Relaxed structures: P63/mmc Ru(10-10) on I41/amd YSi2(001)

4 cells of Ru(10-10) on 3 of YSi2(001), with [1-210] along [1-10]; the film is strained by +3.5% and −1.7% in the plane and −0.5% along its normal. The learned potential PET-MAD placed the film on the substrate, for up to three pairs of terminations. DFT then relaxed up to 6 Å on each side of the interface, with the rest of the substrate held and the rest of the film rigid, and the same atoms of each slab alone.

The interface (Ru40Si24Y12), relaxed in r2SCAN+rVV10:
76
Lattice="3.9527 3.9527 0 -7.9054 3.9527 0 0 0 38.4" pbc="T T F"
Si -5.926 3.947 7.04
Si -1.973 3.947 7.04
Si 1.979 3.947 7.04
Y 0.004 1.974 8.136
Y -3.948 5.926 8.136
Y 0.004 5.926 8.136
Si -5.926 3.949 9.327
Si -1.973 3.949 9.327
Si 1.98 3.949 9.327
Si -1.973 1.973 10.577
Si -5.926 5.926 10.577
Si -1.973 5.926 10.577
Y -3.953 3.951 11.768
Y 0 3.952 11.768
Y -3.953 7.904 11.768
Si -1.976 1.976 12.885
Si 1.976 1.976 12.885
Si -1.976 5.929 12.885
Si -3.953 1.976 14.137
Si 0 1.976 14.137
Si -3.953 5.929 14.137
Y -5.908 3.942 15.292
Y -2 3.965 15.292
Y 1.975 3.954 15.302
Si -3.999 2.01 16.496
Si -0.002 1.978 16.461
Si -3.91 5.898 16.496
Si -0.009 3.969 17.671
Si -3.948 7.891 17.671
Si -3.955 3.954 17.788
Y -2.025 2.021 18.766
Y -5.886 5.888 18.766
Y -1.979 5.931 19.075
Si -0.201 0.211 19.993
Si 0.195 3.746 19.993
Si -3.956 3.955 20.238
Ru -1.612 3.533 21.436
Ru -6.301 4.378 21.436
Ru 0.422 5.555 21.435
Ru -4.381 6.308 21.436
Ru -0.999 0.998 22.168
Ru 0.992 2.96 22.168
Ru -1.98 5.932 22.336
Ru -3.956 3.955 22.505
Ru -2.456 2.454 23.808
Ru -0.486 4.43 23.779
Ru -5.457 5.457 23.808
Ru -3.474 7.433 23.779
Ru -0.003 1.979 24.485
Ru 1.973 3.955 24.484
Ru -4.981 2.925 24.587
Ru -2.932 4.985 24.587
Ru -1.473 3.455 26.116
Ru -6.44 4.456 26.116
Ru 0.499 5.424 26.121
Ru -4.458 6.439 26.121
Ru -0.991 0.991 26.868
Ru 0.985 2.968 26.868
Ru -3.956 3.956 26.868
Ru -1.979 5.932 26.868
Ru -2.474 2.472 28.456
Ru -0.498 4.448 28.456
Ru -5.439 5.436 28.456
Ru -3.462 7.413 28.456
Ru -0.003 1.977 29.209
Ru -4.944 2.965 29.209
Ru 1.974 3.953 29.209
Ru -2.967 4.941 29.209
Ru -1.485 3.459 30.744
Ru -6.426 4.447 30.744
Ru 0.491 5.436 30.744
Ru -4.45 6.424 30.744
Ru -0.991 0.992 31.389
Ru 0.985 2.968 31.389
Ru -3.956 3.956 31.389
Ru -1.979 5.933 31.389

The strained slab of P63/mmc Ru(10-10) alone (Ru40), relaxed in r2SCAN+rVV10:
40
Lattice="3.9527 3.9527 0 -7.9054 3.9527 0 0 0 23.04" pbc="T T F"
Ru -1.487 3.464 6.594
Ru -6.428 4.452 6.594
Ru 0.49 5.441 6.594
Ru -4.451 6.429 6.594
Ru -0.993 0.993 7.288
Ru 0.984 2.97 7.287
Ru -3.957 3.958 7.288
Ru -1.981 5.934 7.287
Ru -2.475 2.475 8.81
Ru -0.498 4.452 8.81
Ru -5.439 5.44 8.81
Ru -3.463 7.416 8.81
Ru -0.004 1.982 9.558
Ru -4.945 2.97 9.558
Ru 1.972 3.958 9.558
Ru -2.969 4.946 9.558
Ru -1.486 3.464 11.15
Ru -6.427 4.452 11.15
Ru 0.49 5.441 11.15
Ru -4.451 6.429 11.15
Ru -0.992 0.994 11.887
Ru 0.984 2.97 11.887
Ru -3.957 3.958 11.887
Ru -1.98 5.935 11.887
Ru -2.475 2.475 13.475
Ru -0.499 4.451 13.475
Ru -5.44 5.439 13.475
Ru -3.463 7.416 13.475
Ru -0.004 1.98 14.227
Ru -4.945 2.968 14.227
Ru 1.973 3.956 14.227
Ru -2.968 4.944 14.227
Ru -1.486 3.462 15.762
Ru -6.427 4.45 15.762
Ru 0.49 5.438 15.762
Ru -4.451 6.427 15.762
Ru -0.992 0.995 16.408
Ru 0.984 2.971 16.408
Ru -3.957 3.959 16.408
Ru -1.98 5.935 16.408
